Relaxed structures from a DFT study of the reaction Br* + H* → HBr(g) (recombinative desorption) at two bonded surface atoms (Si-Br and C-H) on otherwise H-covered 4H-SiC(11-20)

They can include metastable forms and reference structures, such as a clean host or a free molecule. Learned potentials proposed many of the starting structures, and made any amorphous part.

A slab (BrC40H31Si40), relaxed in r2SCAN+rVV10 with the first 32 atoms held:
112
Lattice="10.6518 0 0 0 10.0684 0 0 0 22.5" pbc="T T F"
H 0.185 2.021 6
H 5.511 2.021 6
H 3.736 4.538 6
H 9.062 4.538 6
H 1.59 7.055 6
H 6.916 7.055 6
H 3.365 9.572 6
H 8.691 9.572 6
H 3.172 2.25 6.335
H 8.498 2.25 6.335
H 1.397 4.767 6.335
H 6.723 4.767 6.335
H 3.929 7.284 6.335
H 9.255 7.284 6.335
H 0.379 9.801 6.335
H 5.704 9.801 6.335
Si 2.663 0 7.217
Si 7.989 0 7.217
C 2.663 1.89 7.217
C 7.989 1.89 7.217
Si 0.888 2.517 7.217
Si 6.213 2.517 7.217
C 0.888 4.407 7.217
C 6.213 4.407 7.217
Si 4.438 5.034 7.217
Si 9.764 5.034 7.217
C 4.438 6.924 7.217
C 9.764 6.924 7.217
Si 0.888 7.551 7.217
Si 6.213 7.551 7.217
C 0.888 9.441 7.217
C 6.213 9.441 7.217
Si 5.316 0.004 8.738
Si 10.643 0.004 8.738
C -0.001 1.895 8.743
C 5.324 1.895 8.742
Si 3.554 2.521 8.74
Si 8.881 2.521 8.738
C 8.881 4.402 8.744
Si 1.784 5.038 8.74
Si 7.11 5.038 8.737
C 1.777 6.929 8.742
C 7.102 6.929 8.742
Si 3.546 7.555 8.737
Si 8.873 7.555 8.738
C 3.546 9.436 8.744
C 8.872 9.436 8.744
C 3.554 4.402 8.754
Si 2.658 0.005 10.278
Si 7.983 0.002 10.277
C 2.665 1.899 10.277
C 7.988 1.895 10.272
Si 0.891 2.519 10.279
Si 6.215 2.518 10.276
C 0.896 4.406 10.276
C 6.215 4.406 10.272
Si 4.444 5.038 10.29
Si 9.772 5.037 10.277
C 4.437 6.928 10.272
C 9.765 6.929 10.273
Si 0.886 7.554 10.277
Si 6.211 7.555 10.275
C 0.884 9.44 10.273
C 6.208 9.441 10.273
Si 5.318 0.004 11.81
Si 10.643 0.002 11.809
C 5.323 1.893 11.813
C 10.647 1.89 11.811
Si 3.553 2.516 11.821
Si 8.882 2.523 11.805
C 8.876 4.404 11.808
Si 1.775 5.039 11.821
Si 7.114 5.038 11.799
C 1.778 6.926 11.814
C 7.107 6.927 11.808
Si 3.544 7.562 11.801
Si 8.874 7.558 11.807
C 3.548 9.439 11.813
C 8.874 9.439 11.813
C 3.552 4.404 11.859
Si 2.65 0.007 13.337
Si 7.986 0.018 13.338
C 2.636 1.874 13.314
C 7.976 1.89 13.314
Si 0.887 2.522 13.336
Si 6.222 2.52 13.334
C 0.844 4.384 13.307
C 6.202 4.387 13.308
Si 9.759 5.047 13.336
Si 4.487 5.08 13.339
C 4.465 6.936 13.305
C 9.778 6.919 13.316
Si 0.879 7.556 13.338
Si 6.22 7.567 13.33
C 0.906 9.417 13.31
C 6.241 9.427 13.311
H 3.139 2.239 14.216
H 8.481 2.261 14.213
H 1.35 4.73 14.216
H 6.722 4.734 14.21
H 3.962 7.302 14.206
H 9.272 7.291 14.214
H 0.396 9.766 14.218
H 5.727 9.768 14.219
H 5.539 2.046 14.57
H 0.197 2.051 14.573
H 9.065 4.585 14.573
H 1.57 7.087 14.574
H 6.9 7.089 14.57
H 3.34 9.609 14.575
H 8.672 9.621 14.578
Br 3.706 4.576 15.418
